Relaxed point defects in Sr6Cu3N5 (P42mc)

Each is one defect in a periodic cell, named by the atoms that it adds and removes. Nearby atoms may have rearranged, and its site needn't be the most stable one. Unless it was free, the lattice is the bulk crystal's, which may come from another functional.

One interstitial Na atom (Cu18N30NaSr36), relaxed in r2SCAN with the lattice free:
85
Lattice="8.6702 0.0001 -0.0001 0.0001 8.6444 0.0092 -0.0002 0.0237 22.0291" pbc="T T T"
Sr 0.021 8.585 0.023
Sr 0.021 4.288 0.171
N 4.356 0.011 0.97
Sr 2.641 2.289 1.506
Sr 6.071 2.289 1.505
Sr 2.629 6.323 1.564
Sr 6.083 6.323 1.565
N 0.021 1.849 1.709
N 0.021 6.634 1.894
Cu 0.02 2.983 3.167
Cu 0.021 5.408 3.31
N 4.357 2.572 3.446
Cu 4.357 4.417 3.424
N 4.356 6.235 3.602
Sr 0.021 8.59 3.635
Sr 4.356 0.076 3.748
N 0.019 4.092 4.693
Sr 2.519 2.786 5.166
Sr 6.194 2.785 5.167
Sr 2.367 6.17 5.277
Sr 6.346 6.169 5.277
N 1.855 0.19 5.488
N 6.858 0.189 5.489
Na 0.022 1.875 5.921
Cu 3.121 0.087 6.849
Cu 5.592 0.087 6.85
N 2.521 4.416 7.243
Cu 4.356 4.409 7.181
N 6.191 4.418 7.244
Sr 0.021 4.453 7.607
Sr 0.021 8.436 7.597
N 4.356 8.599 8.272
Sr 2.643 2.337 8.878
Sr 6.069 2.338 8.879
N 0.021 1.891 8.978
Sr 2.675 6.379 8.981
Sr 6.038 6.38 8.982
N 0.022 6.68 9.294
Cu 0.021 3.015 10.465
Cu 0.021 5.433 10.66
Cu 4.356 4.332 10.834
N 4.356 2.502 10.882
N 4.356 6.173 10.95
Sr 0.021 8.627 11.149
Sr 4.356 0.031 11.235
N 0.02 4.119 11.99
Sr 2.319 2.629 12.588
Sr 6.394 2.629 12.589
Sr 2.362 6.036 12.619
Sr 6.35 6.035 12.619
N 1.934 8.642 12.832
N 6.779 8.642 12.832
Cu 3.142 8.65 14.237
Cu 5.57 8.649 14.237
Cu 4.356 4.324 14.513
N 2.519 4.322 14.592
N 6.192 4.323 14.592
Sr 0.021 8.642 14.769
Sr 0.021 4.299 14.892
N 4.356 0.017 15.664
Sr 2.654 2.304 16.262
Sr 6.058 2.303 16.262
Sr 2.647 6.337 16.267
Sr 6.065 6.337 16.267
N 0.021 1.908 16.48
N 0.021 6.737 16.497
Cu 0.021 3.104 17.892
Cu 0.021 5.529 17.899
Cu 4.356 4.322 18.178
N 4.356 2.489 18.263
N 4.356 6.155 18.256
Sr 0.021 8.643 18.413
Sr 4.356 8.644 18.553
N 0.022 4.311 19.339
Sr 2.329 2.623 19.919
Sr 6.383 2.623 19.919
Sr 2.334 6.022 19.915
Sr 6.378 6.022 19.915
N 1.93 8.637 20.163
N 6.782 8.637 20.163
Cu 3.142 8.643 21.562
Cu 5.57 8.643 21.563
Cu 4.356 4.352 21.844
N 2.52 4.346 21.922
N 6.193 4.347 21.922
